Relaxed structures from a DFT study of interstitial Si at the 90° Shockley partial in Si (Fd-3m)

They can include metastable forms and reference structures, such as a clean host or a free molecule. Learned potentials proposed many of the starting structures, and made any amorphous part.

The defect in the dipole's cell (Si577), relaxed in r2SCAN:
577
Lattice="18.8602 -18.9094 0.0129 21.0645 18.9094 -0.0214 0 0 15.3992" pbc="T T T"
Si 19.645 -16.15 0.028
Si 21.831 -15.346 0.023
Si 15.077 -12.997 0.02
Si 21.737 -12.99 0.016
Si 17.296 -12.199 0.02
Si 23.921 -12.16 0.013
Si 10.559 -9.846 0.014
Si 17.264 -9.835 0.014
Si 23.897 -9.819 0.008
Si 19.489 -9.051 0.012
Si 19.519 -6.692 0.01
Si 26.126 -6.7 -0.001
Si 8.258 -5.88 0.009
Si 15.073 -5.893 0.005
Si 21.747 -5.904 0.006
Si 28.336 -5.932 0.021
Si 34.842 -3.68 0.019
Si 28.374 -3.588 0.023
Si 15.169 -3.528 0.002
Si 21.85 -3.548 0.004
Si 3.681 -2.754 0.022
Si 17.442 -2.757 0.002
Si 17.735 -0.408 0.008
Si 36.757 -0.421 -0.002
Si 1.085 0.397 0.04
Si 20.246 2.745 -0.006
Si 7.335 2.791 0.002
Si 13.736 2.893 0.014
Si 36.277 3.55 0.037
Si 15.945 3.601 0.002
Si 16.011 5.936 0.007
Si 22.609 5.902 -0.009
Si 29.393 5.88 0.006
Si 18.222 6.704 -0.003
Si 24.852 6.684 -0.009
Si 31.633 6.668 0.004
Si 18.247 9.048 0.004
Si 11.64 9.06 -0.008
Si 24.886 9.051 -0.007
Si 13.849 9.814 0.027
Si 20.453 9.846 -0.006
Si 27.119 9.844 0.013
Si 20.423 12.201 -0.001
Si 27.098 12.216 0.001
Si 16.034 12.905 0.005
Si 22.63 12.996 -0.006
Si 22.539 15.354 -0.002
Si 18.122 16.122 0.006
Si 3.35 -0.395 0.086
Si 7.628 0.429 0.073
Si 34.088 2.697 0.052
Si 29.412 3.503 0.124
Si 13.832 12.143 0.068
Si 30.606 -2.943 0.203
Si 13.344 0.611 0.261
Si 31.178 -0.746 0.775
Si 11.131 0.616 1.254
Si 33.383 -0.649 1.72
Si 11.719 -3.424 1.805
Si 10.569 2.867 1.757
Si 25.944 3.484 1.836
Si 18.425 -12.986 1.944
Si 25.022 -12.958 1.924
Si 13.904 -12.254 1.943
Si 20.632 -12.195 1.94
Si 13.896 -9.861 1.931
Si 20.599 -9.84 1.934
Si 27.184 -9.82 1.907
Si 16.135 -9.061 1.941
Si 29.401 -9.097 1.927
Si 9.431 -9.037 1.941
Si 22.807 -9.041 1.935
Si 29.399 -6.777 1.935
Si 16.168 -6.685 1.941
Si 22.835 -6.691 1.931
Si 9.435 -6.633 1.929
Si 18.415 -5.907 1.936
Si 25.051 -5.909 1.925
Si 11.687 -5.822 1.868
Si 25.14 -3.557 1.924
Si 18.519 -3.544 1.937
Si 20.771 -2.753 1.926
Si 14.056 -2.702 1.907
Si 21.04 -0.4 1.908
Si 27.606 -0.432 1.881
Si 23.308 0.391 1.859
Si 37.732 0.399 1.944
Si 23.631 2.738 1.881
Si 4.075 2.763 1.939
Si 16.957 2.751 1.93
Si 32.762 3.382 1.946
Si 19.182 3.542 1.921
Si 6.225 3.61 1.907
Si 12.701 3.729 1.916
Si 32.731 5.799 1.927
Si 19.292 5.896 1.922
Si 25.992 5.862 1.892
Si 12.728 6.036 1.929
Si 28.251 6.637 1.945
Si 14.944 6.734 1.932
Si 21.515 6.696 1.916
Si 8.339 6.768 1.862
Si 28.265 9.037 1.929
Si 14.952 9.059 1.949
Si 21.552 9.056 1.921
Si 17.153 9.832 1.933
Si 23.775 9.849 1.916
Si 17.125 12.17 1.943
Si 23.754 12.214 1.921
Si 19.312 12.982 1.927
Si 25.975 13.016 1.925
Si 19.222 15.332 1.93
Si 21.404 16.142 1.924
Si 21.097 18.501 1.943
Si 16.355 -16.149 1.973
Si 18.545 -15.341 1.962
Si 31.605 -6.053 2.044
Si 4.833 -3.529 1.951
Si 33.771 -2.942 1.955
Si 27.358 -2.789 1.956
Si 7.057 -2.703 1.957
Si 14.526 -0.374 2.007
Si 4.48 0.417 2.005
Si 16.744 0.398 1.956
Si 31.598 -3.74 2.131
Si 6.792 -0.337 2.109
Si 30.424 2.612 2.07
Si 29.813 0.308 2.331
Si 11.229 -0.342 3.46
Si 34.271 0.327 3.72
Si 9.464 3.684 3.694
Si 26.089 -9.068 3.84
Si 12.776 -9.032 3.847
Si 12.792 -6.632 3.824
Si 21.85 -3.55 3.848
Si 24.077 -2.759 3.845
Si 10.657 -2.649 3.752
Si 24.294 -0.404 3.815
Si 36.58 -0.423 3.81
Si 26.514 0.37 3.773
Si 20.268 2.744 3.835
Si 26.982 2.699 3.826
Si 13.67 2.78 3.821
Si 15.882 3.55 3.844
Si 22.525 3.537 3.81
Si 22.627 5.901 3.829
Si 9.446 6.008 3.764
Si 18.2 6.681 3.844
Si 24.875 6.681 3.817
Si 24.908 9.059 3.83
Si 20.439 9.838 3.844
Si 27.146 9.865 3.844
Si 27.144 12.258 3.842
Si 22.618 12.99 3.843
Si 22.523 15.345 3.846
Si 19.657 -16.144 3.886
Si 21.839 -15.339 3.88
Si 15.067 -13.013 3.866
Si 21.735 -12.989 3.866
Si 17.29 -12.213 3.867
Si 23.926 -12.192 3.859
Si 10.547 -9.872 3.861
Si 17.263 -9.848 3.861
Si 23.89 -9.849 3.856
Si 19.488 -9.06 3.859
Si 19.522 -6.7 3.856
Si 26.094 -6.74 3.85
Si 28.31 -6.039 3.857
Si 15.054 -5.871 3.863
Si 21.747 -5.905 3.854
Si 8.321 -5.801 3.862
Si 28.332 -3.731 3.867
Si 34.831 -3.634 3.908
Si 15.127 -3.494 3.868
Si 8.31 -3.386 3.854
Si 3.656 -2.758 3.866
Si 17.421 -2.745 3.863
Si 3.34 -0.4 3.878
Si 17.719 -0.396 3.917
Si 1.112 0.408 3.861
Si 13.425 0.423 3.898
Si 19.99 0.393 3.866
Si 33.999 2.697 3.852
Si 7.292 2.894 3.858
Si 36.221 3.53 3.855
Si 29.357 5.816 3.899
Si 15.984 5.9 3.854
Si 31.609 6.631 3.855
Si 11.638 6.773 3.852
Si 18.235 9.029 3.851
Si 11.635 9.092 3.861
Si 13.858 9.799 3.889
Si 13.849 12.117 3.935
Si 20.414 12.193 3.85
Si 16.026 12.936 3.877
Si 18.116 16.138 3.853
Si 30.47 -2.88 4.042
Si 29.322 3.412 3.985
Si 7.702 0.605 4.125
Si 29.907 -0.625 4.55
Si 9.905 0.608 5.123
Si 27.689 -0.612 5.528
Si 10.44 2.852 5.627
Si 11.708 -3.435 5.737
Si 33.417 -0.436 5.748
Si 37.703 0.394 5.727
Si 19.158 3.535 5.743
Si 25.861 3.528 5.727
Si 21.51 6.691 5.749
Si 8.355 6.751 5.715
Si 16.299 -16.157 5.808
Si 18.508 -15.356 5.806
Si 18.413 -12.997 5.796
Si 25.023 -12.941 5.798
Si 13.938 -12.209 5.789
Si 20.622 -12.207 5.792
Si 20.587 -9.851 5.788
Si 13.913 -9.832 5.772
Si 27.194 -9.826 5.761
Si 22.795 -9.059 5.781
Si 29.399 -9.063 5.797
Si 9.426 -9.047 5.785
Si 16.149 -9.049 5.783
Si 16.18 -6.682 5.778
Si 22.818 -6.713 5.781
Si 29.397 -6.74 5.808
Si 9.432 -6.645 5.783
Si 18.425 -5.907 5.78
Si 25.029 -5.942 5.776
Si 11.679 -5.833 5.762
Si 25.09 -3.607 5.777
Si 4.818 -3.541 5.777
Si 18.532 -3.549 5.776
Si 27.3 -2.895 5.772
Si 20.783 -2.754 5.776
Si 33.707 -2.801 5.801
Si 7.029 -2.705 5.771
Si 14.015 -2.698 5.815
Si 21.064 -0.404 5.783
Si 4.322 0.411 5.829
Si 16.58 0.402 5.838
Si 23.304 0.401 5.765
Si 16.931 2.744 5.766
Si 4.085 2.775 5.79
Si 23.585 2.752 5.752
Si 32.853 3.503 5.804
Si 6.239 3.633 5.804
Si 12.651 3.583 5.751
Si 12.697 5.927 5.761
Si 19.285 5.891 5.762
Si 25.964 5.896 5.756
Si 32.781 5.877 5.779
Si 14.912 6.685 5.784
Si 28.222 6.665 5.79
Si 14.938 9.021 5.807
Si 21.549 9.05 5.76
Si 28.253 9.053 5.774
Si 17.144 9.805 5.778
Si 23.771 9.844 5.75
Si 17.126 12.145 5.784
Si 23.748 12.207 5.759
Si 19.307 12.984 5.776
Si 25.966 13.009 5.758
Si 19.221 15.341 5.779
Si 21.407 16.147 5.773
Si 21.108 18.511 5.756
Si 31.602 -6.002 5.857
Si 31.578 -3.676 5.923
Si 6.529 -0.371 5.886
Si 14.259 -0.337 5.943
Si 30.626 2.677 5.905
Si 31.228 0.369 6.199
Si 9.813 -0.373 7.308
Si 26.78 0.334 7.546
Si 10.409 -2.68 7.595
Si 24.454 -0.411 7.637
Si 34.515 0.37 7.636
Si 26.993 2.699 7.62
Si 22.433 3.551 7.64
Si 9.463 3.677 7.587
Si 9.439 6 7.641
Si 19.647 -16.148 7.726
Si 21.833 -15.345 7.723
Si 15.067 -12.999 7.722
Si 21.739 -12.988 7.716
Si 17.29 -12.203 7.721
Si 23.923 -12.158 7.714
Si 10.544 -9.864 7.714
Si 17.26 -9.838 7.714
Si 23.9 -9.816 7.709
Si 12.781 -9.054 7.698
Si 19.487 -9.052 7.712
Si 26.107 -9.034 7.686
Si 12.812 -6.668 7.674
Si 19.52 -6.692 7.711
Si 26.13 -6.693 7.702
Si 8.257 -5.878 7.705
Si 15.068 -5.898 7.704
Si 21.748 -5.902 7.707
Si 28.342 -5.925 7.728
Si 28.387 -3.577 7.74
Si 34.813 -3.641 7.699
Si 8.186 -3.506 7.697
Si 15.165 -3.533 7.701
Si 21.854 -3.543 7.706
Si 3.682 -2.753 7.721
Si 17.438 -2.761 7.7
Si 24.09 -2.753 7.701
Si 17.731 -0.412 7.705
Si 36.726 -0.412 7.682
Si 1.087 0.398 7.74
Si 19.967 0.391 7.683
Si 20.207 2.744 7.669
Si 33.994 2.704 7.746
Si 7.34 2.792 7.704
Si 13.736 2.892 7.712
Si 36.212 3.545 7.724
Si 15.945 3.598 7.698
Si 29.349 5.837 7.708
Si 16.012 5.931 7.706
Si 22.594 5.908 7.678
Si 31.601 6.643 7.699
Si 11.643 6.741 7.682
Si 18.222 6.701 7.693
Si 24.834 6.703 7.665
Si 18.249 9.045 7.701
Si 11.641 9.063 7.693
Si 24.877 9.065 7.678
Si 13.848 9.819 7.727
Si 20.454 9.846 7.69
Si 27.109 9.861 7.681
Si 20.424 12.202 7.696
Si 27.095 12.228 7.685
Si 16.023 12.932 7.696
Si 22.631 12.997 7.691
Si 22.54 15.355 7.695
Si 18.107 16.132 7.7
Si 3.351 -0.395 7.786
Si 7.631 0.43 7.774
Si 29.31 3.436 7.754
Si 13.828 12.152 7.766
Si 30.6 -2.841 7.885
Si 13.344 0.61 7.96
Si 31.138 -0.591 8.402
Si 11.132 0.617 8.954
Si 33.346 -0.618 9.394
Si 11.719 -3.423 9.504
Si 23.5 2.744 9.543
Si 10.574 2.867 9.459
Si 25.733 3.532 9.452
Si 16.333 -16.149 9.65
Si 18.531 -15.344 9.649
Si 18.424 -12.988 9.642
Si 25.024 -12.957 9.624
Si 13.892 -12.255 9.644
Si 20.63 -12.195 9.639
Si 13.89 -9.862 9.631
Si 20.599 -9.84 9.634
Si 27.186 -9.817 9.608
Si 16.13 -9.063 9.64
Si 29.403 -9.092 9.628
Si 9.422 -9.034 9.635
Si 22.807 -9.039 9.635
Si 29.4 -6.772 9.639
Si 16.165 -6.687 9.64
Si 22.838 -6.688 9.632
Si 9.433 -6.631 9.627
Si 18.412 -5.91 9.636
Si 25.053 -5.904 9.627
Si 11.685 -5.822 9.567
Si 25.147 -3.551 9.631
Si 4.834 -3.53 9.649
Si 18.515 -3.547 9.637
Si 33.755 -2.91 9.646
Si 20.765 -2.756 9.626
Si 14.055 -2.702 9.606
Si 21.035 -0.406 9.604
Si 27.625 -0.416 9.602
Si 23.302 0.386 9.551
Si 37.715 0.399 9.63
Si 16.953 2.75 9.629
Si 4.077 2.763 9.637
Si 19.175 3.542 9.616
Si 6.227 3.61 9.607
Si 12.707 3.728 9.618
Si 32.714 5.804 9.625
Si 19.289 5.895 9.619
Si 25.944 5.898 9.573
Si 12.731 6.035 9.629
Si 14.947 6.733 9.631
Si 21.511 6.698 9.612
Si 28.2 6.704 9.596
Si 8.341 6.77 9.562
Si 14.953 9.059 9.646
Si 21.551 9.057 9.618
Si 28.239 9.082 9.6
Si 17.155 9.834 9.625
Si 23.773 9.852 9.612
Si 17.124 12.174 9.626
Si 23.753 12.216 9.619
Si 19.312 12.984 9.623
Si 25.976 13.015 9.621
Si 19.217 15.335 9.621
Si 21.401 16.142 9.619
Si 21.086 18.501 9.635
Si 31.596 -6.018 9.728
Si 27.365 -2.775 9.67
Si 7.058 -2.704 9.656
Si 14.525 -0.375 9.706
Si 4.481 0.416 9.705
Si 16.743 0.396 9.655
Si 32.699 3.392 9.67
Si 31.581 -3.695 9.807
Si 6.793 -0.338 9.808
Si 30.319 2.681 9.781
Si 29.816 0.361 10.081
Si 11.23 -0.342 11.161
Si 34.259 0.309 11.416
Si 26.754 2.78 11.378
Si 9.465 3.684 11.394
Si 26.091 -9.063 11.54
Si 12.772 -9.029 11.546
Si 12.79 -6.63 11.524
Si 21.848 -3.551 11.548
Si 24.073 -2.757 11.547
Si 10.658 -2.648 11.452
Si 24.292 -0.404 11.514
Si 36.575 -0.425 11.501
Si 26.497 0.409 11.46
Si 20.248 2.744 11.539
Si 34.008 2.681 11.53
Si 13.678 2.781 11.524
Si 22.49 3.542 11.514
Si 36.225 3.525 11.543
Si 28.964 3.658 11.451
Si 22.615 5.905 11.531
Si 9.447 6.008 11.463
Si 31.59 6.643 11.546
Si 18.204 6.681 11.545
Si 24.859 6.694 11.519
Si 18.237 9.03 11.547
Si 24.901 9.069 11.531
Si 20.443 9.835 11.545
Si 27.14 9.872 11.544
Si 20.414 12.191 11.548
Si 27.142 12.262 11.543
Si 22.62 12.986 11.543
Si 22.521 15.342 11.543
Si 18.118 16.136 11.547
Si 19.652 -16.146 11.575
Si 21.835 -15.34 11.573
Si 15.064 -13.016 11.561
Si 21.735 -12.989 11.564
Si 17.287 -12.215 11.565
Si 23.926 -12.19 11.558
Si 10.54 -9.862 11.56
Si 17.262 -9.85 11.559
Si 23.892 -9.847 11.556
Si 19.487 -9.061 11.558
Si 19.521 -6.701 11.555
Si 26.098 -6.735 11.552
Si 28.312 -6.024 11.56
Si 15.053 -5.87 11.563
Si 21.745 -5.905 11.554
Si 8.32 -5.8 11.561
Si 28.344 -3.714 11.58
Si 34.839 -3.646 11.582
Si 15.125 -3.494 11.567
Si 8.31 -3.386 11.554
Si 3.656 -2.763 11.565
Si 17.419 -2.746 11.563
Si 3.336 -0.404 11.574
Si 17.717 -0.397 11.616
Si 1.105 0.405 11.555
Si 13.427 0.424 11.598
Si 19.988 0.391 11.564
Si 7.293 2.893 11.558
Si 15.893 3.549 11.551
Si 15.988 5.9 11.555
Si 29.289 5.971 11.554
Si 11.639 6.772 11.55
Si 11.636 9.091 11.559
Si 13.856 9.807 11.578
Si 13.845 12.128 11.615
Si 16.029 12.928 11.561
Si 30.489 -2.867 11.745
Si 7.702 0.604 11.824
Si 29.974 -0.61 12.296
Si 9.905 0.607 12.823
Si 27.735 -0.518 13.225
Si 28.868 2.243 13.302
Si 10.44 2.851 13.327
Si 11.709 -3.433 13.437
Si 37.702 0.388 13.424
Si 25.816 3.546 13.402
Si 8.354 6.749 13.413
Si 16.312 -16.161 13.5
Si 18.515 -15.357 13.499
Si 18.414 -12.998 13.493
Si 25.021 -12.943 13.496
Si 13.941 -12.207 13.484
Si 20.622 -12.206 13.49
Si 20.589 -9.85 13.486
Si 13.915 -9.829 13.47
Si 27.193 -9.828 13.459
Si 22.796 -9.056 13.479
Si 29.398 -9.065 13.494
Si 9.425 -9.041 13.488
Si 16.151 -9.048 13.481
Si 16.18 -6.681 13.477
Si 22.821 -6.709 13.48
Si 29.399 -6.744 13.504
Si 9.432 -6.641 13.484
Si 18.425 -5.907 13.479
Si 25.032 -5.932 13.474
Si 11.68 -5.829 13.462
Si 25.106 -3.595 13.475
Si 4.817 -3.547 13.481
Si 18.531 -3.549 13.476
Si 33.756 -2.876 13.511
Si 20.78 -2.754 13.475
Si 27.306 -2.837 13.463
Si 7.027 -2.707 13.471
Si 14.016 -2.696 13.516
Si 33.529 -0.536 13.468
Si 21.059 -0.404 13.482
Si 4.318 0.409 13.526
Si 16.584 0.404 13.54
Si 23.296 0.4 13.464
Si 16.943 2.746 13.478
Si 4.079 2.774 13.486
Si 23.56 2.754 13.454
Si 19.176 3.535 13.465
Si 32.993 3.531 13.508
Si 6.234 3.632 13.501
Si 12.652 3.582 13.451
Si 12.699 5.927 13.461
Si 19.289 5.893 13.469
Si 25.951 5.906 13.457
Si 32.775 5.895 13.472
Si 14.912 6.689 13.481
Si 21.515 6.687 13.461
Si 28.205 6.696 13.506
Si 14.936 9.027 13.499
Si 21.551 9.048 13.466
Si 28.246 9.073 13.487
Si 17.146 9.803 13.475
Si 23.775 9.837 13.462
Si 17.128 12.142 13.477
Si 23.748 12.202 13.465
Si 19.309 12.981 13.473
Si 25.968 13 13.467
Si 19.223 15.337 13.475
Si 21.408 16.145 13.472
Si 21.107 18.508 13.453
Si 31.608 -6.016 13.552
Si 31.6 -3.696 13.616
Si 6.526 -0.373 13.585
Si 14.261 -0.335 13.644
Si 31.383 0.157 14.03
Si 31.01 2.434 13.977
Si 9.812 -0.373 15.008
Si 26.747 0.314 15.237
Si 27.076 2.674 15.221
Si 10.408 -2.68 15.295
Si 24.432 -0.421 15.342
Si 9.458 3.676 15.285
Si 9.437 5.998 15.34
Si 12.793 -9.043 15.397
Si 26.104 -9.039 15.385
Si 12.818 -6.66 15.373
Si 8.185 -3.507 15.398
Si 24.083 -2.76 15.394
Si 34.554 0.347 15.357
Si 19.973 0.395 15.386
Si 22.492 3.544 15.387
Si 11.641 6.739 15.38
